Relaxed structures: I-4 Zr3Te(110) on P63/mmc PtSn(10-10)

2 cells of Zr3Te(110) on 4 of PtSn(10-10), with [001] along [0001]; the film is strained by +2.7% and −3.2% in the plane and +0.2% along its normal. The learned potential PET-MAD placed the film on the substrate, for up to three pairs of terminations. DFT then relaxed up to 6 Å on each side of the interface, with the rest of the substrate held and the rest of the film rigid, and the same atoms of each slab alone.

The interface (32 Pt, 32 Sn, 16 Te and 48 Zr atoms), relaxed in r2SCAN+rVV10:
128
Lattice="0 5.4663 0 -16.5122 0 0 0 0 43.2" pbc="T T F"
Sn -12.386 1.37 6.886
Sn -8.258 1.37 6.886
Sn -4.129 1.37 6.886
Sn -0.001 1.37 6.886
Pt -14.452 2.757 7.942
Pt -10.324 2.757 7.942
Pt -6.196 2.757 7.942
Pt -2.068 2.757 7.942
Pt -14.452 5.452 7.945
Pt -10.324 5.452 7.945
Pt -6.196 5.452 7.945
Pt -2.068 5.452 7.945
Sn -12.385 4.101 9.079
Sn -8.257 4.101 9.079
Sn -4.129 4.101 9.079
Sn -0.001 4.101 9.079
Sn -14.446 1.369 10.277
Sn -10.318 1.369 10.277
Sn -6.19 1.369 10.277
Sn -2.062 1.369 10.277
Pt -12.385 2.734 11.458
Pt -8.257 2.734 11.458
Pt -4.129 2.734 11.458
Pt -0.001 2.734 11.458
Pt -12.386 5.465 11.456
Pt -8.258 5.465 11.456
Pt -4.13 5.465 11.456
Pt -0.002 5.465 11.456
Sn -14.448 4.1 12.632
Sn -10.32 4.1 12.632
Sn -6.192 4.1 12.632
Sn -2.064 4.1 12.632
Sn -12.384 1.367 13.824
Sn -8.256 1.367 13.824
Sn -4.128 1.367 13.824
Sn 0 1.367 13.824
Pt -14.416 0.016 15.031
Pt -6.195 0.001 14.984
Pt -2.063 0.024 14.995
Pt -14.454 2.73 14.978
Pt -10.315 2.708 14.987
Pt -6.169 2.716 15.031
Pt -2.089 2.743 15.041
Pt -10.351 5.455 15.044
Sn -8.257 4.026 16.081
Sn -16.508 4.176 16.075
Sn -12.384 4.06 16.192
Sn -4.132 4.119 16.184
Sn -2.099 1.348 17.418
Sn -10.373 1.399 17.414
Sn -14.436 1.356 17.458
Sn -6.223 1.388 17.472
Pt -0.079 2.753 18.282
Pt -8.378 5.437 18.291
Pt -4.097 0.053 18.489
Pt -12.351 2.688 18.528
Sn -6.12 3.952 19.099
Sn -14.361 4.297 19.06
Sn -2.137 4.099 19.617
Sn -10.434 4.131 19.676
Pt -16.462 0.332 19.842
Pt -8.222 2.416 19.791
Pt -4.228 2.268 20.138
Pt -12.55 0.559 20.248
Zr -16.193 2.822 20.888
Zr -7.982 5.4 20.896
Zr -4.491 5.386 21.425
Zr -12.808 2.995 21.461
Zr -6.315 2.598 21.933
Zr -14.599 0.022 21.978
Zr -9.337 2.677 22.276
Zr -2.762 2.77 22.326
Zr -1.129 5.432 22.28
Zr -11.021 0.084 22.353
Zr -7.497 0.238 23.67
Zr -15.817 3.058 23.662
Te -13.312 1.481 24.09
Te -5.022 4.051 24.057
Te -1.554 1.564 24.721
Te -9.786 4.277 24.717
Zr -4.542 1.32 24.793
Zr -12.755 4.216 24.75
Zr -10.556 1.52 25.172
Zr -2.326 4.28 25.154
Zr -7.403 2.739 25.346
Zr -15.68 0.046 25.366
Zr -7.997 0.006 26.896
Zr -16.253 2.739 26.896
Zr -13.127 1.544 27.09
Zr -4.87 4.278 27.09
Zr -2.616 1.318 27.381
Zr -10.872 4.051 27.381
Te -5.617 1.554 27.525
Te -13.873 4.287 27.525
Te -10.369 1.302 28.077
Te -2.112 4.035 28.077
Zr -16.146 0.231 28.638
Zr -7.89 2.964 28.638
Zr -12.611 0.09 29.864
Zr -4.354 2.824 29.864
Zr -14.438 2.574 29.962
Zr -6.181 5.307 29.962
Zr -0.937 2.573 30.284
Zr -9.194 5.306 30.284
Zr -2.767 0.099 30.412
Zr -11.023 2.832 30.412
Zr -15.747 0.205 31.637
Zr -7.491 2.939 31.637
Te -5.004 1.268 32.155
Te -13.261 4.001 32.155
Te -9.771 1.506 32.723
Te -1.515 4.239 32.723
Zr -12.775 1.282 32.942
Zr -4.519 4.015 32.942
Zr -2.271 1.488 33.257
Zr -10.528 4.221 33.257
Zr -7.383 0.012 33.37
Zr -15.639 2.745 33.37
Zr -16.311 0.152 34.741
Zr -8.055 2.885 34.741
Zr -4.847 1.482 35.004
Zr -13.104 4.215 35.004
Zr -10.884 1.116 35.34
Zr -2.628 3.849 35.34
Te -13.906 1.504 35.755
Te -5.65 4.237 35.755
Te -2.179 1.113 36.308
Te -10.435 3.846 36.308

The strained slab of I-4 Zr3Te(110) alone (16 Te and 48 Zr atoms), relaxed in r2SCAN+rVV10:
64
Lattice="0 5.4663 0 -16.5122 0 0 0 0 28.8" pbc="T T F"
Zr -16.2 2.697 6.662
Zr -7.944 5.43 6.662
Zr -4.73 0.146 7.542
Zr -12.986 2.88 7.542
Zr -6.404 2.629 7.825
Zr -14.661 5.362 7.825
Zr -9.312 2.656 8.099
Zr -1.056 5.39 8.099
Zr -11.058 0.086 8.157
Zr -2.802 2.819 8.157
Zr -7.619 0.262 9.418
Zr -15.875 2.995 9.418
Te -13.401 1.357 9.943
Te -5.145 4.09 9.943
Te -1.595 1.544 10.517
Te -9.851 4.278 10.517
Zr -4.565 1.373 10.56
Zr -12.821 4.106 10.56
Zr -10.64 1.523 10.89
Zr -2.384 4.256 10.89
Zr -15.75 0.011 11.17
Zr -7.494 2.744 11.17
Zr -8.052 0.011 12.691
Zr -16.308 2.744 12.691
Zr -13.181 1.55 12.885
Zr -4.925 4.283 12.885
Zr -2.671 1.324 13.176
Zr -10.927 4.057 13.176
Te -5.672 1.559 13.32
Te -13.928 4.292 13.32
Te -10.423 1.307 13.872
Te -2.167 4.04 13.872
Zr -16.201 0.236 14.432
Zr -7.944 2.97 14.432
Zr -12.666 0.096 15.658
Zr -4.409 2.829 15.658
Zr -14.492 2.58 15.757
Zr -6.236 5.313 15.757
Zr -0.992 2.578 16.079
Zr -9.248 5.311 16.079
Zr -2.822 0.104 16.206
Zr -11.078 2.837 16.206
Zr -15.802 0.211 17.431
Zr -7.546 2.944 17.431
Te -5.059 1.273 17.95
Te -13.315 4.006 17.95
Te -9.826 1.511 18.517
Te -1.57 4.244 18.517
Zr -12.83 1.287 18.737
Zr -4.573 4.02 18.737
Zr -2.326 1.494 19.051
Zr -10.582 4.227 19.051
Zr -7.438 0.018 19.165
Zr -15.694 2.751 19.165
Zr -16.366 0.157 20.536
Zr -8.11 2.89 20.536
Zr -4.902 1.487 20.798
Zr -13.158 4.22 20.798
Zr -10.939 1.122 21.135
Zr -2.683 3.855 21.135
Te -13.961 1.509 21.55
Te -5.705 4.242 21.55
Te -2.234 1.119 22.102
Te -10.49 3.852 22.102

The interface (32 Pt, 32 Sn, 16 Te and 48 Zr atoms), relaxed in r2SCAN+rVV10:
128
Lattice="0 5.4663 0 -16.5122 0 0 0 0 43.2" pbc="T T F"
Sn -12.386 1.37 7.257
Sn -8.258 1.37 7.257
Sn -4.129 1.37 7.257
Sn -0.001 1.37 7.257
Pt -14.452 2.757 8.314
Pt -10.324 2.757 8.314
Pt -6.196 2.757 8.314
Pt -2.068 2.757 8.314
Pt -14.452 5.452 8.317
Pt -10.324 5.452 8.317
Pt -6.196 5.452 8.317
Pt -2.068 5.452 8.317
Sn -12.385 4.101 9.451
Sn -8.257 4.101 9.451
Sn -4.129 4.101 9.451
Sn -0.001 4.101 9.451
Sn -14.446 1.369 10.649
Sn -10.318 1.369 10.649
Sn -6.19 1.369 10.649
Sn -2.062 1.369 10.649
Pt -12.385 2.734 11.83
Pt -8.257 2.734 11.83
Pt -4.129 2.734 11.83
Pt -0.001 2.734 11.83
Pt -12.386 5.465 11.828
Pt -8.258 5.465 11.828
Pt -4.13 5.465 11.828
Pt -0.002 5.465 11.828
Sn -14.448 4.1 13.004
Sn -10.32 4.1 13.004
Sn -6.192 4.1 13.004
Sn -2.064 4.1 13.004
Sn -12.384 1.367 14.195
Sn -8.256 1.367 14.195
Sn -4.128 1.367 14.195
Sn 0 1.367 14.195
Pt -6.195 2.756 15.31
Pt -10.329 5.45 15.343
Pt -2.048 5.45 15.347
Pt -6.191 0.017 15.372
Pt -14.45 2.721 15.424
Pt -10.302 2.723 15.414
Pt -2.073 2.724 15.408
Pt -14.45 5.449 15.4
Sn -16.507 4.079 16.64
Sn -12.384 4.08 16.616
Sn -8.236 4.098 16.621
Sn -4.141 4.08 16.596
Sn -6.172 1.468 17.649
Sn -10.456 1.259 17.721
Sn -1.896 1.286 17.718
Sn -14.443 1.327 17.779
Pt -4.071 0.265 18.835
Pt -8.284 0.304 18.888
Pt -12.344 2.621 18.995
Pt -0.009 2.61 19.054
Pt -16.389 5.376 19.086
Pt -12.495 5.367 19.056
Pt -4.638 2.967 19.296
Pt -7.605 2.977 19.358
Sn -10.031 3.944 19.62
Sn -2.238 4.015 19.665
Sn -14.429 3.823 20.283
Sn -6.166 5.303 20.434
Zr -14.493 1.065 21.102
Zr -3.209 1.327 21.272
Zr -8.996 1.398 21.427
Zr -6.112 2.709 21.75
Zr -11.791 4.198 21.736
Zr -0.471 4.194 21.863
Te -11.86 1.44 22.469
Te -3.499 4.071 22.6
Te -0.518 1.448 22.7
Te -8.778 4.115 22.741
Zr -6.083 0.127 23.358
Zr -14.348 3.116 23.385
Zr -2.574 0.285 24.67
Zr -10.945 3.049 24.651
Zr -4.556 2.572 24.782
Zr -12.815 5.45 24.763
Zr -7.505 2.676 24.946
Zr -15.79 0.066 24.971
Zr -9.358 0.264 25.087
Zr -1.05 3.055 25.066
Zr -5.845 0.317 26.376
Zr -14.113 3.108 26.352
Te -11.645 1.433 26.905
Te -3.389 4.166 26.905
Te -16.373 1.682 27.442
Te -8.117 4.415 27.442
Zr -2.843 1.438 27.596
Zr -11.099 4.171 27.596
Zr -8.89 1.68 27.885
Zr -0.634 4.413 27.885
Zr -14.015 0.14 28.075
Zr -5.759 2.873 28.075
Zr -6.351 0.177 29.661
Zr -14.607 2.91 29.661
Zr -11.481 1.716 29.854
Zr -3.225 4.449 29.854
Zr -0.97 1.489 30.145
Zr -9.226 4.222 30.145
Te -3.971 1.725 30.289
Te -12.227 4.458 30.289
Te -8.723 1.473 30.841
Te -0.467 4.206 30.841
Zr -14.5 0.402 31.402
Zr -6.244 3.135 31.402
Zr -10.954 0.28 32.582
Zr -2.698 3.013 32.582
Zr -4.504 0.056 32.74
Zr -12.76 2.789 32.74
Zr -7.521 0.126 33.155
Zr -1.057 0.289 33.164
Zr -15.777 2.859 33.155
Zr -9.313 3.022 33.164
Zr -14.168 0.408 34.36
Zr -5.912 3.142 34.36
Te -3.378 1.589 35.044
Te -11.635 4.322 35.044
Zr -10.992 1.587 35.315
Zr -2.736 4.32 35.315
Zr -0.582 1.736 35.702
Zr -8.838 4.469 35.702
Zr -5.7 0.096 35.864
Zr -13.956 2.829 35.864
Te -8.121 1.757 36
Te -16.377 4.49 36

The strained slab of I-4 Zr3Te(110) alone (16 Te and 48 Zr atoms), relaxed in r2SCAN+rVV10:
64
Lattice="0 5.4663 0 -16.5122 0 0 0 0 28" pbc="T T F"
Te -12.112 1.737 6.924
Te -3.856 4.47 6.925
Zr -14.52 0.063 7.061
Zr -6.264 2.796 7.061
Zr -3.229 1.711 7.216
Zr -11.485 4.445 7.216
Zr -9.213 1.6 7.523
Zr -0.957 4.332 7.523
Te -0.331 1.617 7.717
Te -8.587 4.35 7.717
Zr -6.066 0.354 8.5
Zr -14.322 3.087 8.5
Zr -2.647 0.225 9.715
Zr -10.903 2.958 9.715
Zr -12.754 0.026 9.768
Zr -4.497 2.76 9.768
Zr -15.774 0.03 10.087
Zr -7.518 2.763 10.087
Zr -9.315 0.23 10.254
Zr -1.059 2.962 10.254
Zr -5.775 0.367 11.503
Zr -14.031 3.1 11.502
Te -11.576 1.431 12.031
Te -3.32 4.164 12.031
Te -16.304 1.68 12.567
Te -8.048 4.413 12.567
Zr -2.774 1.436 12.721
Zr -11.03 4.169 12.721
Zr -8.821 1.678 13.011
Zr -0.565 4.411 13.011
Zr -13.946 0.138 13.201
Zr -5.69 2.871 13.201
Zr -6.282 0.175 14.786
Zr -14.538 2.908 14.786
Zr -11.412 1.714 14.98
Zr -3.156 4.447 14.98
Zr -0.901 1.487 15.271
Zr -9.157 4.22 15.271
Te -3.902 1.723 15.415
Te -12.158 4.456 15.415
Te -8.654 1.471 15.967
Te -0.398 4.204 15.967
Zr -14.431 0.4 16.528
Zr -6.175 3.133 16.528
Zr -10.885 0.278 17.707
Zr -2.629 3.011 17.707
Zr -4.435 0.054 17.865
Zr -12.691 2.787 17.865
Zr -7.452 0.124 18.28
Zr -0.988 0.287 18.29
Zr -15.708 2.857 18.28
Zr -9.244 3.02 18.29
Zr -14.099 0.407 19.486
Zr -5.843 3.14 19.486
Te -3.31 1.587 20.17
Te -11.566 4.32 20.17
Zr -10.924 1.585 20.441
Zr -2.667 4.318 20.441
Zr -0.514 1.734 20.828
Zr -8.77 4.467 20.828
Zr -5.631 0.094 20.989
Zr -13.887 2.827 20.989
Te -8.052 1.756 21.125
Te -16.308 4.489 21.125
